Relaxed point defects in RbLaO2 (R-3m)

Each is one defect in a periodic cell, named by the atoms that it adds and removes. Nearby atoms may have rearranged, and its site needn't be the most stable one. Unless it was free, the lattice is the bulk crystal's, which may come from another functional.

La in place of one Rb atom (La13O24Rb11, charge +2), loosely relaxed in r2SCAN:
48
Lattice="-7.4754 2.158 -6.5363 -1.8688 -7.5529 -6.5363 -9.3442 1.079 6.5363" pbc="T T T"
La -9.346 -3.245 -9.889
O -9.347 -5.393 -8.702
O -5.675 -5.35 -8.701
O -11.238 -2.219 -8.703
O -7.475 -2.243 -8.703
Rb -7.516 -4.338 -6.594
Rb -9.397 -1.176 -6.555
Rb -14.839 -4.328 -6.519
Rb -11.202 -4.33 -6.534
O -3.488 -6.624 -4.834
O -17.067 -3.38 -4.834
O -7.479 0.264 -4.809
O -7.53 -6.501 -4.365
O -9.397 -3.266 -4.368
O -13.019 -3.245 -4.369
O -5.577 -3.218 -4.443
O -11.288 -0.04 -4.405
La -5.613 1.086 -3.35
La -5.645 -5.379 -3.296
La -7.486 -2.187 -3.304
La -3.785 -2.189 -3.255
La -14.91 -2.133 -3.281
La -11.198 -2.114 -3.252
La -9.314 1.1 -3.349
La -13.077 -5.401 -3.188
La -9.374 -5.407 -3.199
La -13.041 1.074 -3.245
O -5.67 -1.069 -2.168
O -9.29 -1.045 -2.175
O -11.16 2.193 -2.173
O -7.404 -4.275 -2.139
O -13.109 -1.095 -2.106
O -11.207 -4.614 -1.699
O -1.623 -0.94 -1.709
O -15.197 2.306 -1.714
Rb -13.126 -3.164 -0.004
Rb -5.608 -3.233 -0.007
Rb -9.289 -3.135 0.011
Rb -14.908 -0.072 -0.008
Rb -11.175 0.024 0.049
Rb -7.483 0.017 0.001
Rb -3.849 0.01 -0.017
O -11.218 -2.075 2.159
O -7.448 -2.1 2.165
O -13.011 1.032 2.165
O -9.345 1.077 2.163
La -9.346 -1.076 3.344
La -9.344 1.078 6.526
